Relaxed surfaces of NiMn4Te2 (I4/mcm)

Miller indices refer to the conventional cell with roughly a = 10.2 Å, c = 5.0 Å. A slab's termination, or an adsorbate's site, needn't be the most stable one. Unless it was free, the lattice is the bulk crystal's, which may come from another functional.

A (110) slab (32 Mn, 8 Ni and 16 Te atoms), relaxed in r2SCAN:
56
Lattice="5.0697 0 0 0 14.623 0 0 0 28.903" pbc="T T F"
Te 0 8.32 7.214
Te 0 13.608 7.211
Mn 2.535 8.083 8.743
Mn 2.535 13.846 8.739
Mn 0 0.927 8.94
Mn 0 6.38 8.945
Te 0 3.654 9.003
Te 2.535 10.965 9.162
Mn 0 9.255 9.853
Mn 0 12.676 9.851
Mn 2.535 2.025 10.096
Mn 2.535 5.284 10.1
Ni 1.278 0.029 10.799
Ni 3.792 0.029 10.799
Ni 1.278 7.281 10.803
Ni 3.792 7.281 10.803
Mn 2.535 9.322 11.506
Mn 2.535 12.611 11.504
Mn 0 1.957 11.691
Mn 0 5.353 11.697
Te 0 10.968 12.163
Te 2.535 3.654 12.36
Mn 0 8.161 12.742
Mn 0 13.774 12.738
Mn 2.535 0.751 12.806
Mn 2.535 6.559 12.811
Te 2.535 8.854 14.368
Te 2.535 13.08 14.364
Te 0 1.542 14.535
Te 0 5.769 14.539
Mn 0 8.062 16.097
Mn 0 13.87 16.092
Mn 2.535 0.849 16.161
Mn 2.535 6.463 16.165
Te 0 10.966 16.543
Te 2.535 3.656 16.74
Mn 2.535 9.269 17.212
Mn 2.535 12.664 17.206
Mn 0 2.011 17.396
Mn 0 5.299 17.399
Ni 1.257 7.34 18.104
Ni 3.813 7.34 18.104
Ni 1.257 14.592 18.1
Ni 3.812 14.592 18.1
Mn 0 9.337 18.807
Mn 0 12.596 18.803
Mn 2.535 1.944 19.05
Mn 2.535 5.365 19.052
Te 0 3.653 19.741
Te 2.535 10.965 19.9
Mn 2.535 8.239 19.963
Mn 2.535 13.692 19.957
Mn 0 0.771 20.16
Mn 0 6.535 20.164
Te 2.535 1.008 21.689
Te 2.535 6.296 21.692

A (001) slab (48 Mn, 12 Ni and 24 Te atoms), relaxed in r2SCAN:
84
Lattice="10.34 0 0 0 10.34 0 0 0 29.4891" pbc="T T F"
Te 6.923 2.006 7.198
Te 2.006 3.417 7.198
Te 8.334 6.923 7.198
Te 3.417 8.334 7.198
Ni 0 0 7.559
Mn 4.555 3.097 8.02
Mn 7.243 4.555 8.02
Mn 3.097 5.785 8.02
Mn 5.785 7.243 8.02
Mn 1.811 1.165 8.716
Mn 9.175 1.811 8.716
Mn 1.165 8.529 8.716
Mn 8.529 9.175 8.716
Ni 5.17 5.17 9.184
Ni 0 0 10.002
Mn 6.123 3.251 10.431
Mn 3.251 4.217 10.431
Mn 7.089 6.123 10.431
Mn 4.217 7.089 10.431
Te 3.888 1.518 10.527
Te 8.822 3.888 10.527
Te 1.518 6.452 10.527
Te 6.452 8.822 10.527
Mn 8.344 0.652 11.315
Mn 0.652 1.996 11.315
Mn 9.688 8.344 11.315
Mn 1.996 9.688 11.315
Ni 5.17 5.17 11.716
Ni 0 0 12.613
Mn 4.356 3.208 12.952
Mn 7.132 4.356 12.952
Mn 3.208 5.984 12.952
Mn 5.984 7.132 12.952
Te 6.675 1.513 13.347
Te 1.513 3.665 13.347
Te 8.827 6.675 13.347
Te 3.665 8.827 13.347
Mn 1.898 0.92 13.956
Mn 9.42 1.898 13.956
Mn 0.92 8.442 13.956
Mn 8.442 9.42 13.956
Ni 5.17 5.17 14.271
Ni 0 0 15.223
Mn 6.089 3.271 15.538
Mn 3.271 4.251 15.538
Mn 7.069 6.089 15.538
Mn 4.251 7.069 15.538
Te 3.657 1.505 16.146
Te 8.835 3.657 16.146
Te 1.505 6.683 16.146
Te 6.683 8.835 16.146
Mn 8.378 0.814 16.542
Mn 0.814 1.962 16.542
Mn 9.526 8.378 16.542
Mn 1.962 9.526 16.542
Ni 5.17 5.17 16.881
Ni 0 0 17.779
Mn 4.514 3.176 18.179
Mn 7.164 4.514 18.179
Mn 3.176 5.826 18.179
Mn 5.826 7.164 18.179
Te 6.687 1.282 18.966
Te 1.282 3.653 18.966
Te 9.058 6.687 18.966
Te 3.653 9.058 18.966
Mn 1.919 0.953 19.063
Mn 9.387 1.919 19.063
Mn 0.953 8.421 19.063
Mn 8.421 9.387 19.063
Ni 5.17 5.17 19.492
Ni 0 0 20.31
Mn 6.33 3.356 20.779
Mn 3.356 4.01 20.779
Mn 6.984 6.33 20.779
Mn 4.01 6.984 20.779
Mn 8.266 0.615 21.473
Mn 0.615 2.074 21.473
Mn 9.724 8.266 21.473
Mn 2.074 9.724 21.473
Ni 5.17 5.17 21.935
Te 3.165 1.754 22.293
Te 8.586 3.165 22.293
Te 1.754 7.175 22.293
Te 7.175 8.586 22.293

A (001) slab (64 Mn, 16 Ni and 32 Te atoms), relaxed in r2SCAN:
112
Lattice="10.34 0 0 0 10.34 0 0 0 34.5587" pbc="T T F"
Ni 0 0 7.362
Te 7.043 1.919 7.383
Te 1.919 3.297 7.383
Te 8.421 7.043 7.383
Te 3.297 8.421 7.383
Mn 4.562 3.074 8.169
Mn 7.266 4.562 8.169
Mn 3.074 5.778 8.169
Mn 5.778 7.266 8.169
Mn 2.031 0.698 8.519
Mn 9.642 2.031 8.519
Mn 0.698 8.309 8.519
Mn 8.309 9.642 8.519
Ni 5.17 5.17 9.3
Ni 0 0 9.825
Te 3.869 1.476 10.509
Te 8.864 3.869 10.509
Te 1.476 6.471 10.509
Te 6.471 8.864 10.509
Mn 6.118 3.264 10.591
Mn 3.264 4.222 10.591
Mn 7.076 6.118 10.591
Mn 4.222 7.076 10.591
Mn 8.492 1.008 11.121
Mn 1.008 1.848 11.121
Mn 9.332 8.492 11.121
Mn 1.848 9.332 11.121
Ni 5.17 5.17 11.855
Ni 0 0 12.43
Mn 4.374 3.186 13.111
Mn 7.154 4.374 13.111
Mn 3.186 5.966 13.111
Mn 5.966 7.154 13.111
Te 6.718 1.551 13.225
Te 1.551 3.622 13.225
Te 8.789 6.718 13.225
Te 3.622 8.789 13.225
Mn 1.944 0.806 13.782
Mn 9.534 1.944 13.782
Mn 0.806 8.396 13.782
Mn 8.396 9.534 13.782
Ni 5.17 5.17 14.379
Ni 0 0 15.058
Mn 6.03 3.224 15.628
Mn 3.224 4.31 15.628
Mn 7.116 6.03 15.628
Mn 4.31 7.116 15.628
Te 3.685 1.494 15.934
Te 8.846 3.685 15.934
Te 1.494 6.655 15.934
Te 6.655 8.846 15.934
Mn 8.404 0.868 16.372
Mn 0.868 1.936 16.372
Mn 9.472 8.404 16.372
Mn 1.936 9.472 16.372
Ni 5.17 5.17 16.924
Ni 0 0 17.634
Mn 4.302 3.234 18.186
Mn 7.106 4.302 18.186
Mn 3.234 6.038 18.186
Mn 6.038 7.106 18.186
Te 6.664 1.485 18.625
Te 1.485 3.676 18.625
Te 8.855 6.664 18.625
Te 3.676 8.855 18.625
Mn 1.946 0.86 18.93
Mn 9.48 1.946 18.93
Mn 0.86 8.394 18.93
Mn 8.394 9.48 18.93
Ni 5.17 5.17 19.5
Ni 0 0 20.179
Mn 5.975 3.226 20.777
Mn 3.226 4.365 20.777
Mn 7.114 5.975 20.777
Mn 4.365 7.114 20.777
Te 3.619 1.548 21.334
Te 8.792 3.619 21.334
Te 1.548 6.721 21.334
Te 6.721 8.792 21.334
Mn 8.356 0.796 21.447
Mn 0.796 1.984 21.447
Mn 9.544 8.356 21.447
Mn 1.984 9.544 21.447
Ni 5.17 5.17 22.129
Ni 0 0 22.704
Mn 4.162 3.322 23.438
Mn 7.018 4.162 23.438
Mn 3.322 6.178 23.438
Mn 6.178 7.018 23.438
Mn 1.906 0.948 23.967
Mn 9.392 1.906 23.967
Mn 0.948 8.434 23.967
Mn 8.434 9.392 23.967
Te 6.646 1.302 24.051
Te 1.302 3.694 24.051
Te 9.038 6.646 24.051
Te 3.694 9.038 24.051
Ni 5.17 5.17 24.734
Ni 0 0 25.257
Mn 5.869 3.139 26.04
Mn 3.139 4.471 26.04
Mn 7.201 5.869 26.04
Mn 4.471 7.201 26.04
Mn 8.245 0.608 26.39
Mn 0.608 2.095 26.39
Mn 9.732 8.245 26.39
Mn 2.095 9.732 26.39
Te 3.25 1.873 27.176
Te 8.467 3.25 27.176
Ni 5.17 5.17 27.197
Te 1.873 7.09 27.176
Te 7.09 8.467 27.176

A (001) slab (48 Mn, 12 Ni and 24 Te atoms), relaxed in r2SCAN with the first 28 atoms held:
84
Lattice="10.34 0 0 0 10.34 0 0 0 28.2216" pbc="T T F"
Mn 8.371 0.833 12.21
Te 3.658 1.512 12.21
Mn 0.833 1.969 12.21
Mn 6.003 3.201 12.21
Te 8.828 3.658 12.21
Mn 3.201 4.337 12.21
Mn 7.139 6.003 12.21
Te 1.512 6.682 12.21
Mn 4.337 7.139 12.21
Mn 9.507 8.371 12.21
Te 6.682 8.828 12.21
Mn 1.969 9.507 12.21
Ni 0 0 13.477
Ni 5.17 5.17 13.477
Mn 1.969 0.833 14.745
Te 6.682 1.512 14.745
Mn 9.507 1.969 14.745
Mn 4.337 3.201 14.745
Te 1.512 3.658 14.745
Mn 7.139 4.337 14.745
Mn 3.201 6.003 14.745
Te 8.828 6.682 14.745
Mn 6.003 7.139 14.745
Mn 0.833 8.371 14.745
Te 3.658 8.828 14.745
Mn 8.371 9.507 14.745
Ni 0 0 16.012
Ni 5.17 5.17 16.012
Te 3.283 1.886 6.307
Te 8.454 3.283 6.307
Te 1.886 7.057 6.307
Te 7.057 8.454 6.307
Mn 8.273 0.636 7.232
Mn 0.636 2.067 7.232
Mn 5.806 3.103 7.232
Mn 3.103 4.534 7.232
Mn 7.237 5.806 7.232
Mn 4.534 7.237 7.232
Mn 9.704 8.273 7.232
Mn 2.067 9.704 7.232
Ni 0 0 8.39
Ni 5.17 5.17 8.39
Te 6.592 1.422 9.449
Te 1.422 3.748 9.449
Te 8.918 6.592 9.449
Te 3.748 8.918 9.449
Mn 1.925 0.917 9.703
Mn 9.423 1.925 9.703
Mn 4.253 3.246 9.704
Mn 7.094 4.253 9.704
Mn 3.246 6.087 9.704
Mn 6.087 7.094 9.704
Mn 0.917 8.415 9.703
Mn 8.415 9.423 9.703
Ni 0 0 10.947
Ni 5.17 5.17 10.947
Mn 8.402 0.895 17.262
Mn 0.895 1.938 17.262
Mn 6.065 3.232 17.262
Mn 3.232 4.275 17.262
Mn 7.108 6.065 17.262
Mn 4.275 7.108 17.262
Mn 9.445 8.402 17.262
Mn 1.938 9.445 17.262
Te 3.719 1.451 17.524
Te 8.889 3.719 17.524
Te 1.451 6.621 17.524
Te 6.621 8.889 17.524
Ni 0 0 18.522
Ni 5.17 5.17 18.522
Mn 2.041 0.666 19.784
Mn 9.674 2.041 19.784
Mn 4.503 3.13 19.784
Mn 7.21 4.503 19.784
Mn 3.13 5.837 19.784
Mn 5.837 7.21 19.784
Mn 0.666 8.299 19.784
Mn 8.299 9.674 19.784
Te 7.022 1.852 20.652
Te 1.852 3.318 20.652
Te 8.488 7.022 20.652
Te 3.318 8.488 20.652
Ni 0 0 20.955
Ni 5.17 5.17 20.955

A (111) slab (48 Mn, 12 Ni and 24 Te atoms), relaxed in r2SCAN:
84
Lattice="11.516 0 0 2.2318 11.2976 0 0 0 26.9528" pbc="T T F"
Te 6.864 10.524 6.927
Mn 7.711 7.757 7.101
Ni 10.086 8.372 7.179
Mn 1.857 0.176 7.516
Mn 10.327 5.935 7.658
Te 9.421 3.343 7.802
Te 5.479 6.36 7.886
Mn 12.099 3.028 8.102
Te 2.282 9.473 8.235
Mn 8.789 9.839 8.753
Mn 7.744 5.244 8.923
Mn 4.153 0.79 9.11
Te 1.175 5.535 9.052
Ni 9.02 7.388 9.132
Mn 11.354 8.343 9.259
Mn 10.975 0.627 9.432
Ni 1.817 1.473 9.519
Mn 3.078 3.569 9.726
Mn 6.632 8.024 9.712
Te 5.715 2.855 10.226
Mn 4.192 10.316 10.211
Te 10.674 11.086 10.347
Mn 10.164 5.7 10.572
Mn 5.5 5.61 10.888
Mn 12.022 2.927 11.011
Ni 7.825 6.398 11.14
Te 6.954 10.316 11.2
Mn 9.14 8.494 11.305
Te 3.806 7.796 11.538
Mn 13.094 9.764 11.51
Ni 0.66 0.549 11.643
Mn 2.961 1.403 11.744
Mn 7.839 4.023 11.659
Mn 9.878 1.158 12.282
Te 11.531 7.544 12.323
Te 2.555 4.185 12.527
Mn 6.447 7.845 12.64
Te 10.258 3.839 12.899
Mn 5.243 3.363 13.06
Ni 6.58 5.447 13.196
Mn 4.041 10.205 13.151
Mn 8.905 6.329 13.341
Mn 10.948 9.999 13.605
Mn 4.295 6.123 13.796
Ni 13.273 10.88 13.751
Mn 0.863 1.667 13.887
Te 7.363 1.191 14.048
Mn 1.89 8.483 14.305
Te 3.55 0.845 14.42
Te 8.321 8.784 14.624
Mn 7.743 3.873 14.664
Mn 3.144 3.627 15.203
Mn 9.782 1.007 15.288
Ni 5.445 4.481 15.304
Mn 6.758 6.564 15.436
Te 4.53 8.531 15.409
Mn 10.712 7.833 15.641
Te 1.382 6.011 15.747
Ni 12.027 9.93 15.806
Mn 5.599 2.103 15.936
Mn 2.836 10.718 16.058
Mn 9.688 10.627 16.375
Te 9.178 5.241 16.602
Te 11.906 2.174 16.721
Mn 4.145 6.012 16.736
Mn 3.027 1.461 17.221
Mn 1.705 8.304 17.234
Ni 4.288 3.557 17.428
Mn 6.645 4.405 17.514
Mn 8.499 7.983 17.688
Mn 1.952 4.24 17.837
Ni 10.833 8.939 17.815
Te 7.162 10.792 17.895
Mn 12.108 11.083 18.024
Mn 11.065 6.488 18.192
Te 6.053 6.856 18.712
Mn 5.523 2.002 18.844
Te 8.201 1.683 19.149
Te 2.858 9.967 19.06
Mn 9.526 10.39 19.289
Mn 4.248 4.853 19.431
Ni 9.768 7.953 19.767
Mn 12.142 8.569 19.845
Te 1.472 5.803 20.02

A (211) slab (64 Mn, 16 Ni and 32 Te atoms), relaxed in r2SCAN:
112
Lattice="11.516 0 0 -4.4637 13.7767 0 0 0 28.364" pbc="T T F"
Te 5.209 2.211 7.276
Te -2.781 9.099 7.276
Mn 3.209 0.224 7.504
Mn 6.735 7.112 7.504
Te 0.846 2.823 7.83
Te 4.373 9.711 7.83
Ni 7.793 5.012 8.376
Ni -0.197 11.901 8.376
Mn 10.047 4.117 8.684
Mn 2.057 11.006 8.684
Mn 7.373 2.647 8.836
Mn -0.617 9.535 8.836
Mn 5.415 4.719 8.951
Mn -2.575 11.607 8.951
Mn 5.465 0.114 9.111
Mn 8.991 7.003 9.111
Mn 0.83 0.684 9.424
Mn 4.356 7.573 9.424
Mn 3.298 2.376 9.546
Mn 6.824 9.264 9.546
Te 2.894 5.341 9.928
Ni 6.626 6.733 9.851
Te 6.42 12.229 9.928
Ni -1.364 13.622 9.851
Te 9.38 2.155 10.607
Te 1.391 9.044 10.607
Mn 0.659 3.398 10.721
Mn 7.94 4.779 10.734
Mn 4.185 10.287 10.721
Mn -0.05 11.668 10.734
Te -0.802 5.89 10.965
Te 2.724 12.779 10.965
Te 5.678 2.913 11.274
Te -2.312 9.801 11.274
Ni 1.95 1.437 11.489
Ni 5.476 8.325 11.489
Mn 5.233 5.82 11.672
Mn -2.757 12.708 11.672
Mn 4.232 0.632 11.876
Mn 7.758 7.52 11.876
Mn 11.177 0.986 12.208
Mn 3.187 7.874 12.208
Mn 3.08 3.441 12.411
Mn 6.606 10.33 12.411
Mn 9.966 3.751 12.926
Mn 1.976 10.64 12.926
Mn 0.869 5.39 13.243
Mn 4.395 12.278 13.243
Ni 0.77 2.938 13.254
Ni 4.297 9.827 13.254
Te 7.574 5.238 13.544
Te -0.415 12.127 13.544
Mn 2.029 0.92 13.868
Mn 5.555 7.808 13.868
Te 3.537 5.832 14.019
Te 7.063 12.721 14.019
Te 8.335 1.447 14.345
Te 0.346 8.336 14.345
Mn -1.672 6.36 14.496
Mn 1.854 13.248 14.496
Te 4.298 2.041 14.82
Te 7.825 8.93 14.82
Mn -0.512 1.89 15.121
Ni -0.414 4.341 15.11
Mn 3.014 8.778 15.121
Ni 3.113 11.23 15.11
Mn 1.907 3.528 15.438
Mn 5.433 10.417 15.438
Mn 8.793 3.838 15.953
Mn 0.803 10.727 15.953
Mn 0.695 6.294 16.156
Mn 4.222 13.182 16.156
Mn 7.641 6.648 16.488
Mn -0.349 13.536 16.488
Mn 6.64 1.46 16.692
Mn -1.35 8.348 16.692
Ni -1.593 5.843 16.875
Ni 1.933 12.731 16.875
Te 6.195 4.367 17.09
Te -1.795 11.255 17.09
Te 1.159 1.389 17.399
Te 4.685 8.278 17.399
Mn 3.933 2.5 17.63
Mn -0.303 3.882 17.643
Mn 7.459 9.389 17.63
Mn 3.224 10.77 17.643
Te 2.492 5.124 17.757
Te 6.018 12.013 17.757
Te 8.979 1.939 18.436
Te 0.989 8.827 18.436
Ni 5.247 0.546 18.513
Ni 8.773 7.435 18.513
Mn 8.574 4.904 18.818
Mn 0.585 11.792 18.818
Mn -0.473 6.595 18.94
Mn 3.053 13.484 18.94
Mn 2.882 0.277 19.253
Mn 6.408 7.165 19.253
Mn 6.458 2.561 19.413
Mn -1.532 9.449 19.413
Mn 4.5 4.633 19.528
Mn -3.49 11.521 19.528
Mn 1.826 3.163 19.68
Mn 5.352 10.051 19.68
Ni 4.079 2.267 19.989
Ni 7.606 9.156 19.989
Te -0.49 4.457 20.534
Te 3.037 11.345 20.534
Mn 5.138 0.167 20.86
Mn 8.664 7.056 20.86
Te 6.663 5.069 21.088
Te -1.326 11.957 21.088

A (101) slab (48 Mn, 12 Ni and 24 Te atoms), relaxed in r2SCAN:
84
Lattice="10.34 0 0 0 11.516 0 0 0 27.2029" pbc="T T F"
Mn 3.554 2.451 7.379
Mn 8.724 8.209 7.379
Te 8.771 1.776 7.487
Te 8.862 5.582 7.514
Te 3.601 7.534 7.487
Te 3.692 11.34 7.514
Mn 1.022 0.392 8.1
Mn 6.116 1.363 8.065
Ni 5.443 3.718 8.062
Mn 6.192 6.15 8.1
Mn 0.946 7.121 8.065
Ni 0.273 9.476 8.062
Mn 3.553 5.094 8.568
Mn 8.723 10.852 8.568
Te 1.678 3.143 9.266
Te 6.848 8.901 9.266
Mn 7.458 3.804 9.403
Mn 2.288 9.562 9.403
Mn 4.558 2.818 10.059
Mn 9.728 8.576 10.059
Ni 5.416 5.121 10.193
Ni 0.246 10.879 10.193
Mn 9.605 1.649 10.28
Mn 4.435 7.407 10.28
Te 6.723 1.215 10.901
Te 1.553 6.973 10.901
Mn 2.063 0.809 10.956
Mn 7.233 6.567 10.956
Mn 3.364 4.992 11.575
Mn 8.534 10.75 11.575
Te 8.968 4.374 11.872
Te 3.798 10.132 11.872
Mn 6.167 3.991 12.237
Mn 0.997 9.749 12.237
Ni 0.084 0.552 12.438
Ni 5.254 6.31 12.438
Te 3.585 2.511 12.734
Te 8.755 8.269 12.734
Mn 0.811 2.874 12.792
Mn 5.981 8.632 12.792
Mn 8.408 1.81 13.128
Mn 3.238 7.568 13.128
Mn 1.932 0.422 14.075
Mn 7.102 6.18 14.075
Mn 4.359 5.115 14.411
Mn 9.529 10.873 14.411
Te 1.585 5.479 14.469
Te 6.755 11.237 14.469
Ni 10.256 1.679 14.765
Ni 5.086 7.437 14.765
Mn 9.343 3.999 14.965
Mn 4.173 9.757 14.965
Te 6.542 3.616 15.331
Te 1.372 9.374 15.331
Mn 1.806 2.998 15.628
Mn 6.976 8.756 15.628
Mn 8.277 1.423 16.247
Mn 3.107 7.181 16.247
Te 3.617 1.017 16.302
Te 8.787 6.775 16.302
Mn 0.735 0.583 16.923
Mn 5.905 6.341 16.923
Ni 10.094 2.868 17.01
Ni 4.924 8.626 17.01
Mn 0.612 5.172 17.144
Mn 5.782 10.93 17.144
Mn 8.052 4.186 17.8
Mn 2.882 9.944 17.8
Te 3.492 4.847 17.937
Te 8.662 10.605 17.937
Mn 1.617 2.896 18.635
Mn 6.787 8.654 18.635
Mn 4.224 0.869 19.138
Mn 9.318 1.84 19.103
Ni 10.067 4.272 19.141
Mn 9.394 6.627 19.138
Mn 4.148 7.598 19.103
Ni 4.897 10.03 19.141
Te 1.569 0.456 19.716
Te 6.648 2.408 19.689
Te 6.739 6.214 19.716
Te 1.478 8.166 19.689
Mn 1.616 5.539 19.824
Mn 6.786 11.297 19.824
